Relaxed crystal structures

Ti2VO4 (C2/m), relaxed in r2SCANh:
{"group": "C2/m", "cell": {"a": 9.863, "b": 3.052, "c": 5.255, "beta": 104.08}, "sites": [["V", "2a", 0, 0, 0], ["Ti", "4i", 0.2238, 0, 0.729], ["O", "4i", 0.1483, 0, 0.3597], ["O", "4i", 0.3677, 0, 0.0957]]}

Ti2VO4 (Fdd2), relaxed in r2SCANh:
{"group": "Fdd2", "cell": {"a": 9.801, "b": 9.882, "c": 6.013}, "sites": [["Ti", "16b", 0.0257, 0.2551, 0], ["V", "8a", 0, 0, 0.2342], ["O", "16b", 0.1029, 0.3319, 0.2661], ["O", "16b", 0.1232, 0.3308, 0.7274]]}
